Relaxed point defects in CdCa2O3 (C2/m)

Each is one defect in a periodic cell, named by the atoms that it adds and removes. Nearby atoms may have rearranged, and its site needn't be the most stable one. Unless it was free, the lattice is the bulk crystal's, which may come from another functional.

One interstitial H atom (Ca20Cd10HO30, charge +1), loosely relaxed in r2SCAN+rVV10:
61
Lattice="-7.7655 0 5.4449 -6.7952 5.0434 -5.4452 -6.7952 -5.0434 -5.4452" pbc="T T T"
H -12.981 -0.026 -10.269
O -12.522 -0.005 -9.425
Ca -11.612 -1.766 -8.126
Ca -14.579 -0.012 -8.114
Ca -11.609 1.743 -8.126
O -13.563 -1.688 -6.82
O -16.494 -0.013 -6.829
O -10.699 -0.013 -6.847
O -13.561 1.665 -6.819
Ca -18.341 -0.01 -5.465
Cd -15.503 -1.709 -5.432
Cd -9.729 -1.669 -5.435
Ca -12.608 -0.013 -5.447
Cd -9.731 1.643 -5.436
Cd -15.503 1.685 -5.433
O -8.698 -3.38 -4.063
O -17.471 -1.699 -4.068
O -11.638 -1.687 -4.065
O -5.825 -1.688 -4.07
O -14.538 -0.012 -4.082
O -8.715 -0.012 -4.074
O -17.469 1.674 -4.07
O -11.64 1.662 -4.065
O -5.827 1.665 -4.072
O -8.697 3.354 -4.066
Ca -16.504 -0.012 -2.75
Ca -10.666 -3.347 -2.718
Ca -13.57 -1.702 -2.744
Ca -7.754 -1.705 -2.704
Ca -10.662 -0.011 -2.709
Ca -4.839 -0.012 -2.715
Ca -13.57 1.676 -2.743
Ca -7.754 1.682 -2.704
Ca -10.666 3.322 -2.719
O -9.685 -1.685 -1.368
O -3.841 -1.671 -1.362
O -15.542 -1.634 -1.42
O -12.624 -0.012 -1.378
O -6.782 -0.011 -1.371
O -15.544 1.608 -1.422
O -3.841 1.648 -1.363
O -9.686 1.664 -1.367
O -12.623 -3.379 -1.33
O -12.624 3.358 -1.331
Cd -14.633 -3.167 -0.08
Cd -14.637 3.134 -0.085
Cd -11.627 -1.683 0
Cd -5.81 -1.672 0.016
Ca -14.549 -0.014 0
Ca -8.715 -0.011 0.008
Ca -2.884 -0.012 0.025
Cd -5.809 1.649 0.017
Cd -11.628 1.659 -0.001
O -7.752 -1.674 1.397
O -10.646 -0.01 1.401
O -4.815 -0.013 1.404
O -7.753 1.65 1.396
Ca -9.689 -1.708 2.714
Ca -9.686 1.685 2.716
Ca -6.767 -0.01 2.752
O -8.659 -0.016 4.176

One interstitial H atom (Ca20Cd10HO30, charge -1), loosely relaxed in r2SCAN+rVV10:
61
Lattice="-7.7655 0 5.4449 -6.7952 5.0434 -5.4452 -6.7952 -5.0434 -5.4452" pbc="T T T"
O -12.622 0.001 -9.501
Ca -11.673 -1.696 -8.169
Ca -14.573 0.001 -8.164
Ca -11.674 1.7 -8.168
O -13.588 -1.675 -6.816
O -10.72 0.002 -6.83
O -13.589 1.678 -6.815
O -16.472 0.002 -6.745
Cd -15.535 -1.678 -5.414
Cd -9.734 -1.681 -5.449
Ca -18.463 0.001 -5.444
Ca -12.636 0.002 -5.434
Ca -6.81 0.003 -5.445
Cd -15.533 1.682 -5.414
Cd -9.734 1.684 -5.448
O -8.727 -3.377 -4.093
O -11.671 -1.681 -4.064
O -5.822 -1.694 -4.115
O -8.787 0 -4.119
O -11.672 1.682 -4.062
O -5.821 1.695 -4.111
O -8.724 3.376 -4.095
O -17.517 -1.66 -4.049
O -14.544 0 -4.035
O -17.518 1.662 -4.049
Ca -7.787 -1.714 -2.777
Ca -4.879 0.001 -2.756
Ca -7.788 1.717 -2.774
Ca -10.642 -3.322 -2.676
Ca -13.599 -1.694 -2.7
Ca -16.52 0.002 -2.72
Ca -10.68 0.001 -2.706
Ca -13.601 1.696 -2.699
Ca -10.642 3.323 -2.676
O -6.891 0.001 -1.729
O -12.612 -3.369 -1.377
O -15.553 -1.66 -1.364
O -3.92 -1.663 -1.364
O -9.688 -1.648 -1.357
O -12.633 0.002 -1.369
O -9.685 1.65 -1.355
O -15.553 1.664 -1.364
O -3.92 1.667 -1.364
O -12.612 3.372 -1.379
Cd -14.56 -3.377 -0.025
Cd -11.63 -1.671 0.005
Cd -5.831 -1.655 0.001
Ca -8.642 -0.002 -0.002
Ca -2.914 0 0.019
Cd -11.63 1.674 0.004
Cd -5.832 1.66 0.002
Cd -14.559 3.379 -0.025
H -6.559 0.007 0.494
O -10.657 0.001 1.373
O -7.879 -1.782 1.455
O -7.882 1.785 1.456
O -4.547 0.001 1.591
Ca -6.749 0.003 2.646
Ca -9.737 -1.694 2.74
Ca -9.737 1.696 2.741
O -8.734 0.001 4.049

One interstitial H atom (Ca20Cd10HO30, atomic moments summing to 0.7 μB), loosely relaxed in r2SCAN+rVV10:
61
Lattice="-7.7655 0 5.4449 -6.7952 5.0434 -5.4452 -6.7952 -5.0434 -5.4452" pbc="T T T"
H -12.966 -0.019 -10.032
O -12.381 -0.01 -9.219
Ca -11.59 -1.792 -8.093
Ca -14.563 -0.012 -8.12
Ca -11.59 1.768 -8.092
O -13.564 -1.694 -6.806
O -16.497 -0.012 -6.821
O -10.664 -0.01 -6.801
O -13.564 1.67 -6.804
Ca -18.395 -0.012 -5.46
Cd -15.514 -1.704 -5.442
Cd -9.705 -1.681 -5.424
Ca -12.602 -0.012 -5.447
Cd -15.514 1.68 -5.442
Cd -9.705 1.658 -5.423
O -17.469 -1.684 -4.082
O -11.641 -1.678 -4.067
O -5.821 -1.683 -4.067
O -14.536 -0.014 -4.082
O -8.703 -0.014 -4.062
O -17.469 1.658 -4.08
O -11.642 1.653 -4.066
O -5.821 1.655 -4.065
O -8.733 -3.379 -4.038
O -8.734 3.354 -4.039
Ca -10.667 -3.349 -2.724
Ca -13.574 -1.705 -2.743
Ca -7.745 -1.716 -2.718
Ca -16.498 -0.012 -2.739
Ca -10.662 -0.012 -2.711
Ca -4.836 -0.012 -2.717
Ca -13.574 1.679 -2.743
Ca -7.746 1.691 -2.719
Ca -10.666 3.324 -2.724
O -12.586 -3.376 -1.386
O -15.525 -1.654 -1.412
O -9.682 -1.68 -1.376
O -12.629 -0.011 -1.393
O -6.787 -0.011 -1.377
O -15.526 1.63 -1.412
O -9.682 1.657 -1.375
O -12.586 3.353 -1.388
O -3.841 -1.657 -1.347
O -3.841 1.635 -1.345
Cd -14.638 -3.291 -0.11
Cd -14.638 3.265 -0.112
Cd -11.651 -1.698 -0.01
Cd -5.808 -1.671 0.018
Ca -14.544 -0.012 -0.003
Ca -8.721 -0.012 -0.002
Ca -2.86 -0.012 0.015
Cd -5.809 1.648 0.018
Cd -11.653 1.673 -0.01
O -7.755 -1.684 1.373
O -10.672 -0.013 1.352
O -4.825 -0.013 1.389
O -7.755 1.659 1.374
Ca -9.709 -1.713 2.679
Ca -6.791 -0.012 2.746
Ca -9.709 1.69 2.679
O -8.816 -0.01 3.946
